Relaxed surfaces of Ba2SbMg4Bi3 (P3m1)

Miller indices refer to the conventional cell with roughly a = 4.9 Å, c = 16.5 Å. A slab's termination, or an adsorbate's site, needn't be the most stable one. Unless it was free, the lattice is the bulk crystal's, which may come from another functional.

A (01-12) slab (6 Ba, 9 Bi, 12 Mg and 3 Sb atoms), relaxed in r2SCAN with the first 10 atoms held:
30
Lattice="4.8598 0 0 0 18.569 0 0 0 25.4922" pbc="T T F"
Mg 2.43 5.13 11.673
Mg 0 14.457 11.651
Bi 0 6.601 12.499
Bi 2.43 15.931 12.476
Ba 2.43 9.211 12.746
Ba 0 18.541 12.722
Sb 2.43 2.552 12.984
Bi 0 11.818 12.994
Mg 0 3.963 13.841
Mg 2.43 13.294 13.817
Mg 0 3.229 8.436
Mg 2.43 12.564 8.429
Bi 2.43 4.698 8.692
Bi 0 14.034 8.68
Ba 0 7.282 9.013
Ba 2.43 16.637 8.996
Bi 2.43 9.842 9.165
Sb 0 0.599 9.257
Mg 0 11.265 10.101
Mg 2.43 1.967 10.15
Mg 0 7.162 15.383
Mg 2.43 16.485 15.365
Bi 2.43 8.569 16.336
Bi 0 17.904 16.309
Ba 2.43 1.886 16.444
Ba 0 11.137 16.477
Sb 0 4.449 16.713
Bi 2.43 13.72 16.791
Mg 2.43 5.834 17.019
Mg 0 15.188 17.04

A (11-20) slab (10 Ba, 15 Bi, 20 Mg and 5 Sb atoms), relaxed in r2SCAN:
50
Lattice="8.4174 0 0 0 16.5516 0 0 0 25.5196" pbc="T T F"
Bi 5.668 5.918 7.745
Bi 2.746 10.453 7.739
Bi 5.683 14.266 7.748
Sb 2.755 2.178 7.92
Ba 8.413 8.193 7.934
Ba 0.019 16.545 7.97
Mg 5.397 11.452 8.224
Mg 3.031 13.269 8.23
Mg 5.371 3.125 8.307
Mg 3.012 4.939 8.253
Ba 4.209 8.194 10.207
Mg 1.441 2.991 10.335
Mg 6.946 5.095 10.277
Bi 1.343 6.027 10.33
Bi 7.066 10.374 10.316
Mg 1.475 11.289 10.264
Mg 6.955 13.41 10.262
Bi 1.359 14.325 10.327
Ba 4.217 16.493 10.254
Sb 7.053 2.124 10.354
Sb 2.81 2.162 12.76
Mg 5.588 3.03 12.76
Mg 2.824 5.05 12.76
Bi 5.601 5.99 12.76
Ba 8.411 8.204 12.76
Bi 2.814 10.398 12.76
Mg 5.6 11.338 12.76
Mg 2.828 13.348 12.76
Bi 5.622 14.282 12.76
Ba 0.006 16.517 12.76
Sb 7.053 2.124 15.166
Mg 1.441 2.991 15.185
Mg 6.946 5.095 15.243
Bi 1.343 6.027 15.189
Bi 7.066 10.374 15.203
Bi 1.359 14.325 15.192
Ba 4.209 8.194 15.313
Mg 1.475 11.289 15.256
Mg 6.955 13.41 15.258
Ba 4.217 16.493 15.266
Mg 5.371 3.125 17.213
Mg 3.012 4.939 17.267
Mg 5.397 11.452 17.295
Mg 3.031 13.269 17.29
Ba 0.019 16.545 17.55
Sb 2.755 2.178 17.6
Ba 8.413 8.193 17.586
Bi 5.668 5.918 17.775
Bi 2.746 10.453 17.781
Bi 5.683 14.266 17.771

A (01-13) slab (8 Ba, 12 Bi, 16 Mg and 4 Sb atoms), relaxed in r2SCAN with the first 16 atoms held:
40
Lattice="4.8598 0 0 -2.4299 20.8176 0 0 0 28.181" pbc="T T F"
Ba 0 11.619 11.566
Bi 2.43 9.008 11.793
Mg 0 15.829 11.884
Mg 0 19.136 12.89
Sb 0 5.113 13
Ba 2.43 2.528 13.208
Bi 2.43 20.734 13.435
Mg 2.43 6.655 13.589
Mg 2.43 9.965 14.592
Bi 0 16.781 14.686
Ba 2.43 14.172 14.912
Bi 0 11.561 15.139
Mg 2.43 18.381 15.23
Mg 0 0.871 16.236
Sb 2.43 7.665 16.347
Ba 0 5.081 16.554
Bi 0 11.605 7.941
Ba 2.43 9.088 8.195
Mg 2.43 4.972 8.393
Bi 0 6.443 8.372
Mg 2.43 12.872 8.657
Sb 2.43 2.536 9.7
Ba 0 0.07 9.865
Mg 2.43 16.807 9.974
Bi 0 18.268 10.01
Mg 0 4.068 10.316
Mg 0 7.411 11.21
Bi 2.43 14.286 11.272
Bi 2.43 2.414 16.846
Mg 0 9.187 16.935
Mg 0 12.592 17.873
Bi 2.43 19.256 18.111
Mg 0 20.717 18.148
Ba 0 16.65 18.261
Bi 2.43 14.169 18.546
Mg 2.43 3.812 19.465
Sb 0 10.201 19.668
Mg 2.43 11.594 19.725
Ba 2.43 7.591 19.92
Bi 0 5.079 20.181

A (01-11) slab (12 Ba, 18 Bi, 24 Mg and 6 Sb atoms), relaxed in r2SCAN with the first 26 atoms held:
60
Lattice="9.7196 0 0 -2.4299 17.0783 0 0 0 28.0367" pbc="T T F"
Mg 0 3.617 11.894
Mg 4.86 3.617 11.894
Ba 2.43 8.978 11.979
Ba 7.29 8.978 11.979
Mg 0 14.337 12.064
Mg 4.86 14.337 12.064
Bi 0 11.467 12.793
Bi 4.86 11.467 12.793
Bi 2.43 15.593 13.192
Bi 7.29 15.593 13.192
Mg 2.43 12.726 13.921
Mg 7.29 12.726 13.921
Ba 2.43 1.007 14.006
Ba 7.29 1.007 14.006
Mg 0 6.269 14.115
Mg 4.86 6.269 14.115
Sb 0 3.466 14.828
Sb 4.86 3.466 14.828
Bi 2.43 7.523 15.244
Bi 7.29 7.523 15.244
Mg 2.43 4.655 15.973
Mg 7.29 4.655 15.973
Ba 0 10.015 16.058
Ba 4.86 10.015 16.058
Mg 2.43 15.374 16.143
Mg 7.29 15.374 16.143
Ba -0.001 8.356 7.934
Mg 2.409 13.24 8.542
Mg 7.304 13.238 8.526
Bi 7.255 10.424 8.633
Bi 2.455 10.428 8.655
Bi 4.859 14.617 9.081
Bi -0.004 14.666 9.078
Mg -0.012 11.622 9.845
Mg 4.864 11.571 9.833
Ba 2.435 17.068 9.973
Ba 7.28 17.063 9.966
Mg 2.473 5.14 10.493
Mg 7.246 5.146 10.502
Sb 2.421 2.417 10.75
Sb 7.296 2.423 10.75
Bi 0.003 6.523 11.003
Bi 4.857 6.535 11.104
Bi 2.432 12.452 16.924
Bi 7.287 12.461 17.028
Bi -0.006 16.622 17.359
Bi 4.869 16.628 17.359
Mg 0.043 13.839 17.536
Mg 4.817 13.846 17.545
Ba 0.009 2.027 18.037
Ba 4.855 2.021 18.029
Mg 2.425 7.426 18.198
Mg 7.3 7.371 18.186
Sb 2.431 4.449 18.871
Sb 7.293 4.402 18.871
Mg 4.878 5.736 19.439
Bi 4.836 8.549 19.387
Bi 0.032 8.553 19.408
Mg -0.013 5.738 19.453
Ba 7.29 10.63 20.099
